Relaxed structures: R-3 Y6WO12(10-11) on I-42d CuGaS2(110)

2 cells of Y6WO12(10-11) on 2 of CuGaS2(110), with [1-10-1] along [1-11]; the film is strained by +0.8% and −4.3% in the plane and +1.6% along its normal. The learned potential PET-MAD placed the film on the substrate, for up to three pairs of terminations. DFT then relaxed up to 6 Å on each side of the interface, with the rest of the substrate held and the rest of the film rigid, and the same atoms of each slab alone.

The interface (24 Cu, 24 Ga, 72 O, 48 S, 6 W and 36 Y atoms), relaxed in r2SCAN+rVV10:
210
Lattice="6.4373 0 0 2.3081 12.1945 0 0 0 56" pbc="T T F"
S 3.248 2.337 7.424
S 7.621 8.434 7.424
S 5.389 5.406 7.749
S 3.324 11.504 7.749
Ga 2.928 0.373 8.269
Cu 5.068 3.237 8.278
Ga 7.301 6.471 8.269
Cu 3.003 9.334 8.278
Cu 2.353 2.87 9.446
Cu 6.726 8.968 9.446
S 2.195 5.25 9.624
Ga 4.312 6.092 9.621
S 6.568 11.347 9.624
Ga 8.684 12.189 9.621
S 6.526 2.283 9.657
S 4.461 8.38 9.657
S 3.263 2.287 11.49
Ga 5.424 3.061 11.501
S 5.42 5.346 11.508
Cu 7.58 6.093 11.486
S 7.636 8.384 11.49
Ga 3.359 9.158 11.501
S 3.355 11.443 11.508
Cu 5.516 12.19 11.486
Cu 0 0 13.377
S 6.467 2.285 13.378
Ga 2.186 3.049 13.377
S 2.218 5.337 13.375
Cu 4.373 6.097 13.377
S 4.402 8.382 13.378
Ga 6.559 9.146 13.377
S 6.59 11.434 13.375
Ga 3.219 0 15.252
S 3.25 2.288 15.254
Cu 5.405 3.049 15.252
S 5.434 5.334 15.251
Ga 1.154 6.097 15.252
S 7.623 8.385 15.254
Cu 3.34 9.146 15.252
S 3.37 11.431 15.251
Ga 0 0 17.128
S 6.469 2.288 17.126
Cu 2.186 3.049 17.128
S 2.216 5.334 17.13
Ga 4.373 6.097 17.128
S 4.404 8.385 17.126
Cu 6.559 9.146 17.128
S 6.588 11.431 17.13
Cu 3.219 0 19.004
S 3.248 2.285 19.002
Ga 5.405 3.049 19.004
S 5.436 5.337 19.006
Cu 1.154 6.097 19.004
S 7.621 8.382 19.002
Ga 3.34 9.146 19.004
S 3.372 11.434 19.006
Cu 0 0 20.88
S 6.467 2.285 20.881
Ga 2.186 3.049 20.88
S 2.218 5.337 20.878
Cu 4.373 6.097 20.88
S 4.402 8.382 20.881
Ga 6.559 9.146 20.88
S 6.59 11.434 20.878
Ga 3.219 0 22.755
S 3.25 2.288 22.757
Cu 5.405 3.049 22.755
S 5.434 5.334 22.754
Ga 1.154 6.097 22.755
S 7.623 8.385 22.757
Cu 3.34 9.146 22.755
S 3.37 11.431 22.754
S 6.649 2.304 24.472
Ga 0.025 0.048 24.577
S 4.318 8.318 24.644
Cu 6.474 9.144 24.611
S 6.624 11.453 24.611
Cu 2.374 3.105 24.733
S 2.157 5.378 24.704
Ga 4.36 6.025 24.705
S 3.552 11.37 26.29
Ga 5.724 2.943 26.408
Ga 3.044 9.133 26.373
Cu 3.374 0.188 26.464
S 3.499 2.459 26.613
Cu 7.528 6.113 26.607
S 7.316 8.427 26.643
S 5.379 5.249 26.671
Cu 6.299 0.055 27.736
S 0.509 2.133 28.07
Ga 6.028 9.528 28.332
Ga 3.788 3.974 28.4
S 3.936 8.64 28.392
S 6.654 11.664 28.383
S 2.023 5.381 28.571
Cu 3.113 6.945 29.652
O 4.66 3.457 29.94
O 6.366 9.209 30.119
Y 0.715 3.615 30.347
Y 2.112 9.809 30.357
Y 4.933 1.087 30.648
Y 6.374 7.116 30.897
O 2.993 0.352 31.11
O 4.321 6.482 31.112
O 1.957 7.828 31.161
O 0.428 1.766 31.264
O 7.673 11.28 31.713
O 6.432 5.08 31.791
O 2.253 3.696 31.924
O 3.522 9.822 31.98
Y 4.255 4.498 32.098
Y 5.527 10.654 32.087
Y 2.123 1.613 32.618
Y 3.495 7.757 32.75
O 4.56 2.115 32.784
O 5.855 8.172 32.774
O 3.059 5.788 33.506
O 4.258 11.872 33.542
Y 1.104 4.709 33.688
Y 2.302 10.877 33.672
O 0.633 2.469 34.209
O 1.838 8.585 34.199
O 5.08 4.121 34.367
O 6.253 10.201 34.358
W 5.18 2.226 34.6
W 6.406 8.329 34.636
O 5.361 0.338 34.79
O 6.564 6.445 34.799
O 4.519 8.056 35.082
O 3.353 1.976 35.161
Y 3.985 5.75 35.544
Y 5.156 11.88 35.545
O 2.037 4.697 35.723
O 3.191 10.794 35.723
O 5.773 2.34 36.474
O 6.927 8.437 36.474
Y 1.729 2.77 36.62
Y 2.883 8.868 36.62
Y 7.251 6.03 37.081
Y 8.405 12.127 37.081
O 1.696 0.681 37.26
O 5.151 5.368 37.344
O 2.85 6.778 37.26
O 6.304 11.465 37.344
O 0.896 4.096 38.237
O 2.05 10.194 38.237
O 3.197 2.686 38.322
O 4.351 8.783 38.322
Y 5.233 3.436 38.501
Y 6.387 9.533 38.501
Y 3.165 0.597 38.962
Y 4.319 6.694 38.962
O 5.558 1.027 39.108
O 6.712 7.124 39.108
O 4.01 4.767 39.859
O 5.164 10.864 39.859
Y 2.053 3.681 40.04
Y 3.207 9.779 40.04
O 1.562 1.399 40.485
O 2.716 7.496 40.485
O 5.97 3.017 40.762
O 7.124 9.114 40.762
W 6.134 1.143 40.963
W 7.288 7.24 40.963
O 7.449 5.365 41.172
O 8.603 11.462 41.172
O 4.266 0.887 41.438
O 5.42 6.984 41.438
Y 4.928 4.701 41.889
Y 6.082 10.798 41.889
O 2.974 3.615 42.069
O 4.128 9.713 42.069
O 0.273 1.258 42.82
O 1.427 7.356 42.82
Y 2.666 1.689 42.966
Y 3.82 7.786 42.966
Y 1.759 4.904 43.412
Y 2.913 11.001 43.412
O 3.766 5.697 43.562
O 4.92 11.794 43.562
O 6.076 4.298 43.667
O 7.231 10.396 43.667
O 4.118 1.596 44.684
Y 6.144 2.394 44.734
O 1.842 3.039 44.718
O 5.272 7.693 44.684
Y 7.299 8.491 44.734
O 2.996 9.136 44.718
O 6.435 0.039 45.284
Y 5.171 5.62 45.307
O 7.589 6.136 45.284
Y 6.325 11.717 45.307
O 5.07 3.612 46.232
O 6.224 9.71 46.232
O 2.344 0.237 46.636
O 3.498 6.334 46.636
Y 3.044 2.531 46.771
Y 4.198 8.628 46.771
W 1.657 6.091 47.043
W 2.811 12.189 47.043
O 6.282 5.879 47.507
O 7.436 11.976 47.507
O 0.587 1.771 47.602
O 1.741 7.868 47.602
O 1.91 4.404 47.686
O 3.064 10.501 47.686
Y 5.896 3.65 48.178
Y 7.051 9.747 48.178
O 4.129 2.764 48.585
O 5.283 8.862 48.585

The strained slab of R-3 Y6WO12(10-11) alone (72 O, 6 W and 36 Y atoms), relaxed in r2SCAN+rVV10:
114
Lattice="6.4373 0 0 2.3081 12.1945 0 0 0 32" pbc="T T F"
O 5.036 3.307 6.797
O 6.189 9.404 6.797
Y 0.711 3.683 6.981
Y 1.864 9.781 6.98
Y 4.989 1.205 7.52
O 0.658 1.685 7.529
Y 6.142 7.302 7.52
O 1.812 7.782 7.527
O 3.043 0.329 7.577
O 4.196 6.426 7.576
O 6.48 5.189 8.381
O 7.634 11.286 8.381
O 2.242 3.689 8.531
O 3.395 9.786 8.53
Y 4.291 4.516 8.607
Y 5.445 10.613 8.607
Y 2.13 1.576 9.139
Y 3.283 7.673 9.137
O 4.518 2.076 9.424
O 5.671 8.173 9.424
O 3.065 5.775 10.106
O 4.219 11.872 10.106
Y 1.115 4.721 10.293
Y 2.269 10.818 10.293
O 0.618 2.443 10.746
O 1.773 8.54 10.746
O 5.084 4.097 10.969
O 6.238 10.194 10.968
W 5.184 2.228 11.265
W 6.338 8.325 11.265
O 5.367 0.334 11.408
O 6.521 6.431 11.408
O 3.361 1.97 11.794
O 4.515 8.068 11.795
Y 3.997 5.77 12.13
Y 5.151 11.867 12.13
O 2.037 4.69 12.332
O 3.192 10.788 12.332
O 5.774 2.333 13.083
O 6.928 8.431 13.083
Y 1.73 2.764 13.229
Y 2.884 8.861 13.229
Y 7.251 6.023 13.69
Y 8.405 12.121 13.69
O 1.697 0.674 13.869
O 2.851 6.771 13.869
O 5.151 5.362 13.953
O 6.305 11.459 13.953
O 0.897 4.09 14.847
O 2.051 10.187 14.847
O 3.198 2.679 14.931
O 4.352 8.777 14.931
Y 5.233 3.429 15.11
Y 6.388 9.527 15.11
Y 3.166 0.591 15.571
Y 4.32 6.688 15.571
O 5.559 1.02 15.717
O 6.713 7.118 15.717
O 4.011 4.761 16.468
O 5.165 10.858 16.468
Y 2.054 3.675 16.649
Y 3.208 9.772 16.649
O 1.563 1.393 17.094
O 2.717 7.49 17.094
O 5.971 3.011 17.371
O 7.125 9.108 17.371
W 6.135 1.137 17.573
W 7.289 7.234 17.573
O 7.45 5.359 17.782
O 8.604 11.456 17.782
O 4.266 0.881 18.048
O 5.42 6.978 18.048
Y 4.929 4.695 18.498
Y 6.083 10.792 18.498
O 2.974 3.609 18.678
O 4.128 9.706 18.678
O 0.273 1.252 19.429
O 1.427 7.349 19.429
Y 2.667 1.683 19.576
Y 3.821 7.78 19.576
Y 1.76 4.897 20.021
Y 2.914 10.995 20.021
O 3.767 5.691 20.172
O 4.921 11.788 20.172
O 6.077 4.292 20.276
O 7.231 10.389 20.276
O 4.118 1.589 21.294
Y 6.145 2.388 21.343
O 1.843 3.032 21.327
O 5.272 7.687 21.294
Y 7.299 8.485 21.343
O 2.997 9.13 21.327
O 6.436 0.033 21.894
Y 5.172 5.614 21.916
O 7.59 6.13 21.894
Y 6.326 11.711 21.916
O 5.071 3.606 22.841
O 6.225 9.703 22.841
O 2.344 0.231 23.245
O 3.498 6.328 23.245
Y 3.045 2.525 23.38
Y 4.199 8.622 23.38
W 1.657 6.085 23.652
W 2.812 12.182 23.652
O 6.283 5.872 24.116
O 7.437 11.97 24.116
O 0.587 1.765 24.211
O 1.741 7.862 24.211
O 1.911 4.398 24.296
O 3.065 10.495 24.296
Y 5.897 3.643 24.787
Y 7.051 9.74 24.787
O 4.13 2.758 25.194
O 5.284 8.855 25.194

The interface (24 Cu, 24 Ga, 72 O, 48 S, 6 W and 36 Y atoms), relaxed in r2SCAN+rVV10:
210
Lattice="6.4373 0 0 2.3081 12.1945 0 0 0 56" pbc="T T F"
S 3.248 2.337 7.614
S 7.621 8.434 7.614
S 5.389 5.406 7.938
S 3.324 11.504 7.938
Ga 2.928 0.373 8.459
Cu 5.068 3.237 8.467
Ga 7.301 6.471 8.459
Cu 3.003 9.334 8.467
Cu 2.353 2.87 9.635
Cu 6.726 8.968 9.635
S 6.526 2.283 9.846
S 2.195 5.25 9.813
Ga 4.312 6.092 9.811
S 4.461 8.38 9.846
S 6.568 11.347 9.813
Ga 8.684 12.189 9.811
S 3.263 2.287 11.68
Ga 5.424 3.061 11.69
S 5.42 5.346 11.697
Cu 7.58 6.093 11.675
S 7.636 8.384 11.68
Ga 3.359 9.158 11.69
S 3.355 11.443 11.697
Cu 5.516 12.19 11.675
Cu 0 0 13.566
S 6.467 2.285 13.567
Ga 2.186 3.049 13.566
S 2.218 5.337 13.564
Cu 4.373 6.097 13.566
S 4.402 8.382 13.567
Ga 6.559 9.146 13.566
S 6.59 11.434 13.564
Ga 3.219 0 15.441
S 3.25 2.288 15.443
Cu 5.405 3.049 15.441
S 5.434 5.334 15.44
Ga 1.154 6.097 15.441
S 7.623 8.385 15.443
Cu 3.34 9.146 15.441
S 3.37 11.431 15.44
Ga 0 0 17.317
S 6.469 2.288 17.316
Cu 2.186 3.049 17.317
S 2.216 5.334 17.319
Ga 4.373 6.097 17.317
S 4.404 8.385 17.316
Cu 6.559 9.146 17.317
S 6.588 11.431 17.319
Cu 3.219 0 19.193
S 3.248 2.285 19.191
Ga 5.405 3.049 19.193
S 5.436 5.337 19.195
Cu 1.154 6.097 19.193
S 7.621 8.382 19.191
Ga 3.34 9.146 19.193
S 3.372 11.434 19.195
Cu 0 0 21.069
S 6.467 2.285 21.07
Ga 2.186 3.049 21.069
S 2.218 5.337 21.067
Cu 4.373 6.097 21.069
S 4.402 8.382 21.07
Ga 6.559 9.146 21.069
S 6.59 11.434 21.067
Ga 3.219 0 22.945
S 3.25 2.288 22.946
Cu 5.405 3.049 22.945
S 5.434 5.334 22.943
Ga 1.154 6.097 22.945
S 7.623 8.385 22.946
Cu 3.34 9.146 22.945
S 3.37 11.431 22.943
S 6.579 2.316 24.737
Ga 6.416 0.037 24.821
S 2.263 5.359 24.85
Ga 4.404 6.157 24.804
S 4.371 8.441 24.785
Cu 6.538 9.173 24.817
Cu 2.303 3.077 24.865
S 6.56 11.46 24.853
Ga 3.141 9.229 26.548
S 3.458 2.225 26.649
Ga 5.56 3.121 26.59
S 5.6 5.402 26.625
S 7.479 8.392 26.746
Cu 1.38 6.132 26.84
S 3.233 11.512 26.792
Cu 5.526 12.073 26.831
Cu 4.089 6.238 27.97
S 6.726 2.427 28.39
S 4.143 8.447 28.391
Cu 6.06 0.08 28.535
Ga 2.542 3.149 28.467
Ga 6.389 9.014 28.747
S 2.301 5.36 28.834
S 6.249 11.28 28.848
O 3.227 2.489 30.124
O 6.904 7.924 30.106
Y 3.857 10.857 30.487
O 6.272 0.329 30.568
Y 2.568 7.822 30.76
Y 1.233 1.847 30.92
O 4.355 8.948 31.133
O 1.074 4.028 31.362
Y 3.325 4.335 31.447
O 1.983 10.011 31.352
O 2.458 0.161 31.737
O 3.794 6.337 31.837
Y 4.515 0.878 31.915
Y 5.759 7.715 32.127
O 5.093 3.411 32.487
O 1.681 8.004 32.897
O 6.186 9.841 32.97
O 0.854 2.066 33.08
W 6.824 3.922 33.132
W 8.052 9.944 33.184
O 6.625 5.748 33.276
O 8.032 11.869 33.325
O 2.404 4.262 33.556
O 3.391 10.125 33.809
Y 1.679 0.183 34.001
O 3.686 1.31 33.976
Y 2.902 6.473 34.057
O 4.827 7.49 34.164
O 6.3 3.763 34.964
Y 3.889 3.232 35.076
Y 5.148 9.416 35.125
O 7.502 9.862 35.092
Y 4.891 0.015 35.531
Y 6.01 6.146 35.568
O 3.991 5.348 35.716
O 5.146 11.531 35.747
O 0.534 0.683 35.818
O 1.688 6.78 35.818
O 4.788 1.954 36.712
O 5.942 8.052 36.712
O 2.487 3.365 36.796
O 3.641 9.462 36.796
Y 6.889 2.615 36.975
Y 8.043 8.712 36.975
Y 2.52 5.454 37.436
Y 3.674 11.551 37.436
O 6.564 5.024 37.582
O 7.718 11.121 37.582
O 1.675 1.284 38.333
O 2.829 7.381 38.333
Y 3.631 2.369 38.514
Y 4.785 8.467 38.514
O 4.122 4.652 38.959
O 5.276 10.749 38.959
O 6.152 3.034 39.236
O 7.306 9.131 39.236
W 5.988 4.908 39.438
W 7.142 11.005 39.438
O 4.673 0.685 39.647
O 5.827 6.783 39.647
O 1.419 5.164 39.913
O 2.573 11.261 39.913
Y 0.756 1.35 40.363
Y 1.91 7.447 40.363
O 2.711 2.435 40.543
O 3.865 8.533 40.543
O 5.412 4.792 41.294
O 6.566 10.89 41.294
Y 3.019 4.362 41.441
Y 4.173 10.459 41.441
Y 3.934 1.102 41.901
Y 5.088 7.2 41.901
O 1.898 0.354 42.08
O 3.052 6.452 42.08
O 6.034 1.764 42.164
O 7.188 7.861 42.164
O 3.851 3.036 43.058
O 1.55 4.446 43.143
O 5.005 9.133 43.058
O 2.704 10.544 43.143
Y 5.952 3.696 43.321
Y 7.106 9.794 43.321
Y 0.452 0.458 43.798
Y 1.606 6.555 43.798
O 4.497 -0.001 43.882
O 5.651 6.096 43.882
O 0.703 2.375 44.769
Y 2.654 3.395 44.826
O 1.857 8.473 44.769
Y 3.808 9.492 44.826
O 3.18 5.651 45.294
O 4.334 11.748 45.294
O 5.232 4.1 45.539
O 6.386 10.197 45.539
W 5.186 5.947 45.75
W 6.34 12.044 45.75
O 3.702 1.734 45.892
O 4.856 7.831 45.892
O 5.84 0.131 46.179
O 6.994 6.228 46.179
Y 6.176 2.487 46.965
Y 7.33 8.585 46.965
O 1.772 3.505 47.083
O 2.926 9.602 47.083
Y 2.377 5.504 47.376
Y 3.531 11.601 47.376
O 4.576 5.908 47.541
O 5.73 12.006 47.541
Y 3.011 1.995 48.076
Y 4.165 8.092 48.076
O 0.944 1.218 48.357
O 4.724 3.042 48.395
O 2.099 7.316 48.357
O 5.878 9.139 48.395

The strained slab of R-3 Y6WO12(10-11) alone (72 O, 6 W and 36 Y atoms), relaxed in r2SCAN+rVV10:
114
Lattice="6.4373 0 0 2.3081 12.1945 0 0 0 32" pbc="T T F"
O 6.899 7.129 7.04
O 3.596 2.601 7.097
O 4.249 8.969 7.134
O 6.463 0.502 7.238
Y 1.509 1.942 7.402
Y 2.275 7.986 7.401
Y 3.78 10.881 7.841
O 1.097 4.114 7.899
O 8.132 10.11 7.899
Y 3.322 4.445 8.095
O 3.612 6.512 8.348
O 2.692 0.373 8.386
Y 4.736 1.294 8.524
Y 5.516 7.726 8.468
O 5.06 3.745 9.258
O 5.98 9.879 9.415
O 0.716 2.171 9.525
O 1.782 8.263 9.641
W 6.857 4.096 9.698
W 7.781 10.101 9.754
O 6.721 5.921 9.86
O 3.4 10.463 10.046
O 7.847 11.967 9.971
O 2.391 4.341 10.164
Y 1.717 0.48 10.606
O 3.688 1.542 10.647
Y 2.832 6.58 10.636
O 4.759 7.601 10.691
O 6.361 3.917 11.551
Y 5.001 9.546 11.632
O 7.384 9.991 11.633
Y 3.928 3.432 11.677
Y 4.833 0.195 12.133
Y 5.982 6.324 12.117
O 3.966 5.538 12.325
O 5.093 11.654 12.302
O 0.492 0.851 12.395
O 1.646 6.949 12.395
O 4.747 2.123 13.289
O 5.901 8.22 13.289
O 2.445 3.534 13.373
O 3.599 9.631 13.373
Y 6.847 2.784 13.552
Y 8.001 8.881 13.552
Y 2.478 5.622 14.013
Y 3.632 11.72 14.013
O 6.522 5.193 14.159
O 7.676 11.29 14.159
O 1.633 1.452 14.91
O 2.787 7.549 14.91
Y 3.589 2.538 15.091
Y 4.743 8.635 15.091
O 4.08 4.821 15.536
O 5.234 10.918 15.536
O 6.11 3.202 15.813
O 7.264 9.299 15.813
W 5.946 5.077 16.015
W 7.1 11.174 16.015
O 4.631 0.854 16.224
O 5.785 6.952 16.224
O 1.377 5.332 16.49
O 2.531 11.43 16.49
Y 0.714 1.518 16.94
Y 1.869 7.616 16.94
O 2.669 2.604 17.12
O 3.823 8.701 17.12
O 5.37 4.961 17.871
O 6.524 11.058 17.871
Y 2.977 4.53 18.018
Y 4.131 10.628 18.018
Y 3.892 1.271 18.478
Y 5.046 7.368 18.478
O 1.856 0.523 18.657
O 5.992 1.933 18.741
O 3.01 6.62 18.657
O 7.147 8.03 18.741
O 3.809 3.204 19.635
O 4.964 9.302 19.635
O 1.508 4.615 19.72
O 2.662 10.712 19.72
Y 5.91 3.865 19.898
Y 7.064 9.962 19.898
Y 0.41 0.626 20.375
Y 1.564 6.724 20.375
O 4.455 0.168 20.459
O 5.609 6.265 20.459
O 0.661 2.544 21.346
O 1.815 8.641 21.346
Y 2.612 3.563 21.403
Y 3.766 9.661 21.403
O 3.138 5.82 21.872
O 4.292 11.917 21.872
O 5.19 4.269 22.116
O 6.344 10.366 22.116
W 3.99 0.018 22.327
W 5.144 6.115 22.327
O 3.66 1.903 22.469
O 4.815 8 22.469
O 5.798 0.299 22.756
O 6.952 6.396 22.756
Y 6.134 2.656 23.542
Y 7.288 8.753 23.542
O 1.731 3.673 23.66
O 2.885 9.771 23.66
Y 2.336 5.672 23.953
Y 3.49 11.77 23.953
O 4.534 6.077 24.118
O 5.688 12.174 24.118
Y 2.97 2.164 24.653
Y 4.124 8.261 24.653
O 0.903 1.387 24.934
O 2.057 7.484 24.934
O 4.682 3.211 24.972
O 5.836 9.308 24.972

The interface (24 Cu, 24 Ga, 72 O, 48 S, 6 W and 36 Y atoms), relaxed in r2SCAN+rVV10:
210
Lattice="6.4373 0 0 2.3081 12.1945 0 0 0 56" pbc="T T F"
S 3.248 2.337 7.516
S 7.621 8.434 7.516
S 5.389 5.406 7.84
S 3.324 11.504 7.84
Ga 2.928 0.373 8.361
Cu 5.068 3.237 8.369
Ga 7.301 6.471 8.361
Cu 3.003 9.334 8.369
Cu 2.353 2.87 9.537
Cu 6.726 8.968 9.537
S 6.526 2.283 9.748
S 2.195 5.25 9.715
Ga 4.312 6.092 9.713
S 4.461 8.38 9.748
S 6.568 11.347 9.715
Ga 8.684 12.189 9.713
S 3.263 2.287 11.582
Ga 5.424 3.061 11.592
S 5.42 5.346 11.599
Cu 7.58 6.093 11.577
S 7.636 8.384 11.582
Ga 3.359 9.158 11.592
S 3.355 11.443 11.599
Cu 5.516 12.19 11.577
Cu 0 0 13.468
S 6.467 2.285 13.47
Ga 2.186 3.049 13.468
S 2.218 5.337 13.466
Cu 4.373 6.097 13.468
S 4.402 8.382 13.47
Ga 6.559 9.146 13.468
S 6.59 11.434 13.466
Ga 3.219 0 15.344
S 3.25 2.288 15.345
Cu 5.405 3.049 15.344
S 5.434 5.334 15.342
Ga 1.154 6.097 15.344
S 7.623 8.385 15.345
Cu 3.34 9.146 15.344
S 3.37 11.431 15.342
Ga 0 0 17.22
S 6.469 2.288 17.218
Cu 2.186 3.049 17.22
S 2.216 5.334 17.221
Ga 4.373 6.097 17.22
S 4.404 8.385 17.218
Cu 6.559 9.146 17.22
S 6.588 11.431 17.221
Cu 3.219 0 19.095
S 3.248 2.285 19.094
Ga 5.405 3.049 19.095
S 5.436 5.337 19.097
Cu 1.154 6.097 19.095
S 7.621 8.382 19.094
Ga 3.34 9.146 19.095
S 3.372 11.434 19.097
Cu 0 0 20.971
S 6.467 2.285 20.973
Ga 2.186 3.049 20.971
S 2.218 5.337 20.969
Cu 4.373 6.097 20.971
S 4.402 8.382 20.973
Ga 6.559 9.146 20.971
S 6.59 11.434 20.969
Ga 3.219 0 22.847
S 3.25 2.288 22.849
Cu 5.405 3.049 22.847
S 5.434 5.334 22.845
Ga 1.154 6.097 22.847
S 7.623 8.385 22.849
Cu 3.34 9.146 22.847
S 3.37 11.431 22.845
S 6.61 2.313 24.627
Ga 6.444 0.041 24.69
Ga 4.387 6.089 24.742
S 4.285 8.374 24.731
Cu 6.444 9.166 24.654
S 6.589 11.457 24.726
Cu 2.348 3.066 24.818
S 2.219 5.351 24.782
Ga 2.97 9.173 26.452
S 3.375 11.422 26.53
S 3.516 2.317 26.643
Ga 5.714 2.983 26.595
S 5.519 5.317 26.631
S 7.28 8.367 26.626
Cu 5.644 12.184 26.68
Cu 1.275 6.11 26.762
Cu 3.945 6.225 27.891
Cu 5.978 0.071 27.978
S 0.537 2.127 28.26
S 3.801 8.429 28.402
Ga 5.922 9.199 28.385
Ga 3.167 3.343 28.632
S 6.388 11.411 28.69
S 2.115 5.346 28.779
O 4.352 3.046 29.969
O 6.274 8.556 30.066
Y 6.508 3.725 30.412
Y 7.991 9.782 30.515
O 3.85 10.448 31.099
O 6.873 5.911 31.229
O 8.194 11.951 31.247
O 1.169 1.81 31.339
O 2.33 4.194 31.463
O 2.39 7.942 31.502
W 2.276 6.019 31.634
W 3.558 12.174 31.697
O 4.146 6.188 31.912
Y 4.929 8.53 31.973
O 3.077 0.273 32.078
Y 3.654 2.496 32.113
O 5.648 3.532 32.368
O 6.86 9.708 32.387
Y 5.825 5.532 33.337
O 1.831 6.072 33.413
Y 7.039 11.642 33.382
O 3.053 12.159 33.441
Y 6.842 2.334 33.843
Y 8.023 8.41 33.807
O 5.948 7.624 33.898
O 4.825 1.542 34
O 2.541 2.95 34.025
O 3.725 9.066 33.959
O 6.747 4.216 34.958
O 7.926 10.293 34.982
O 4.444 5.632 35.093
O 5.617 11.721 35.1
Y 2.427 4.852 35.275
Y 3.601 10.925 35.278
Y 3.354 1.619 35.693
Y 4.508 7.716 35.693
O 0.961 1.19 35.839
O 2.115 7.287 35.839
O 3.663 3.546 36.59
O 4.817 9.644 36.59
Y 5.619 4.632 36.771
Y 6.773 10.729 36.771
O 4.956 0.817 37.216
O 6.11 6.915 37.216
O 1.703 5.296 37.493
O 2.857 11.393 37.493
W 0.385 1.073 37.695
W 1.539 7.171 37.695
O 6.661 2.948 37.904
O 7.815 9.046 37.904
O 2.253 1.329 38.17
O 3.407 7.426 38.17
Y 2.744 3.612 38.62
Y 3.898 9.71 38.62
O 4.699 4.698 38.8
O 5.853 10.795 38.8
O 6.246 0.958 39.551
O 7.4 7.055 39.551
Y 3.853 0.527 39.698
Y 5.007 6.624 39.698
Y 5.922 3.365 40.158
Y 7.076 9.462 40.158
O 3.886 2.617 40.337
O 5.04 8.714 40.337
O 1.585 4.027 40.421
O 2.739 10.124 40.421
O 5.839 5.299 41.315
O 6.994 11.396 41.315
O 2.384 0.612 41.4
O 3.538 6.709 41.4
Y 1.503 5.959 41.578
Y 2.657 12.056 41.578
Y 2.417 2.7 42.039
Y 3.571 8.798 42.039
O 6.461 2.271 42.186
O 7.615 8.368 42.186
O 2.726 4.628 42.936
O 3.88 10.725 42.936
Y 4.682 5.713 43.117
Y 5.837 11.811 43.117
O 4.043 1.906 43.476
O 5.197 8.004 43.476
O 6.052 0.273 43.848
O 7.206 6.37 43.848
W 5.866 2.171 44.008
W 7.02 8.268 44.008
O 5.76 4.037 44.283
O 6.914 10.134 44.283
O 1.303 2.393 44.513
O 2.457 8.491 44.513
Y 1.804 4.673 44.973
Y 2.958 10.77 44.973
O 3.749 5.723 45.152
O 4.903 11.82 45.152
O 5.216 2.012 45.836
O 6.37 8.109 45.836
Y 2.812 1.524 46.119
Y 3.966 7.621 46.119
O 2.94 3.63 46.743
Y 4.983 4.47 46.659
O 4.094 9.727 46.743
Y 6.137 10.568 46.659
O 7.179 5.136 46.89
O 8.333 11.233 46.89
O 3.737 0.283 47.672
O 4.891 6.38 47.672
Y 5.681 1.157 47.756
O 1.353 1.622 47.753
Y 6.835 7.254 47.756
O 2.507 7.719 47.753
Y 1.404 3.629 48.294
Y 2.558 9.726 48.294
O 5.725 3.258 48.461
O 6.879 9.355 48.461

The strained slab of R-3 Y6WO12(10-11) alone (72 O, 6 W and 36 Y atoms), relaxed in r2SCAN+rVV10:
114
Lattice="6.4373 0 0 2.3081 12.1945 0 0 0 32" pbc="T T F"
O 4.886 2.755 6.807
O 5.992 8.666 6.911
Y 6.722 3.521 7.071
O 1.183 5.842 7.066
Y 7.718 9.615 7.315
O 1.248 1.522 7.359
O 3.797 10.471 7.62
O 8.077 11.867 7.967
O 2.617 4.141 8.241
W 2.459 5.966 8.32
O 2.436 7.958 8.327
W 3.5 12.131 8.262
O 4.321 6.216 8.465
Y 3.926 2.421 8.675
Y 4.837 8.586 8.68
O 2.975 0.269 8.838
O 5.992 3.582 9.074
O 6.787 9.695 9.227
O 1.692 5.996 9.99
O 0.693 0.031 10.068
Y 5.769 5.514 10.133
Y 7.027 11.668 10.117
Y 7.996 8.405 10.569
O 4.84 1.595 10.696
Y 0.457 2.326 10.669
O 5.936 7.58 10.671
O 3.697 9.083 10.746
O 2.553 2.971 10.781
O 6.726 4.241 11.733
O 7.915 10.321 11.723
O 4.407 5.643 11.813
O 5.613 11.758 11.852
Y 2.406 4.847 11.99
Y 3.591 10.961 11.964
Y 3.343 1.646 12.436
Y 4.497 7.743 12.436
O 0.95 1.216 12.582
O 2.104 7.313 12.582
O 3.652 3.573 13.333
O 4.806 9.67 13.333
Y 5.609 4.659 13.514
Y 6.763 10.756 13.514
O 4.946 0.844 13.959
O 6.1 6.941 13.959
O 1.692 5.323 14.236
O 2.846 11.42 14.236
W 0.374 1.1 14.438
W 1.528 7.197 14.438
O 6.65 2.975 14.647
O 7.804 9.072 14.647
O 2.242 1.356 14.913
O 3.397 7.453 14.913
Y 2.734 3.639 15.363
Y 3.888 9.736 15.363
O 4.688 4.725 15.543
O 5.842 10.822 15.543
O 6.235 0.984 16.294
O 7.389 7.082 16.294
Y 3.842 0.554 16.441
Y 4.996 6.651 16.441
Y 5.912 3.392 16.901
Y 7.066 9.489 16.901
O 3.875 2.644 17.08
O 5.029 8.741 17.08
O 1.575 4.053 17.164
O 2.729 10.151 17.164
O 2.374 0.638 18.143
O 5.829 5.325 18.058
O 3.528 6.736 18.143
O 6.983 11.422 18.058
Y 1.492 5.986 18.321
Y 2.647 12.083 18.321
Y 2.406 2.727 18.782
Y 3.56 8.824 18.782
O 6.45 2.297 18.928
O 7.604 8.395 18.928
O 2.715 4.654 19.679
O 3.869 10.752 19.679
Y 4.672 5.74 19.86
Y 5.826 11.837 19.86
O 4.032 1.933 20.219
O 5.186 8.03 20.219
O 6.042 0.3 20.591
O 7.196 6.397 20.591
W 5.855 2.197 20.751
W 7.01 8.294 20.751
O 5.75 4.063 21.026
O 6.904 10.161 21.026
O 1.292 2.42 21.256
O 2.446 8.517 21.256
Y 1.793 4.699 21.716
Y 2.947 10.796 21.716
O 3.738 5.749 21.895
O 4.892 11.847 21.895
O 5.205 2.039 22.578
O 6.36 8.136 22.578
Y 2.802 1.55 22.862
Y 3.956 7.648 22.862
Y 4.973 4.497 23.402
Y 6.127 10.594 23.402
O 2.93 3.657 23.485
O 4.084 9.754 23.485
O 7.168 5.162 23.633
O 8.322 11.259 23.633
O 3.727 0.31 24.415
O 4.881 6.407 24.415
Y 5.671 1.183 24.499
O 1.342 1.649 24.496
Y 6.825 7.281 24.499
O 2.496 7.746 24.496
Y 1.394 3.656 25.037
Y 2.548 9.753 25.037
O 5.714 3.284 25.204
O 6.869 9.382 25.204
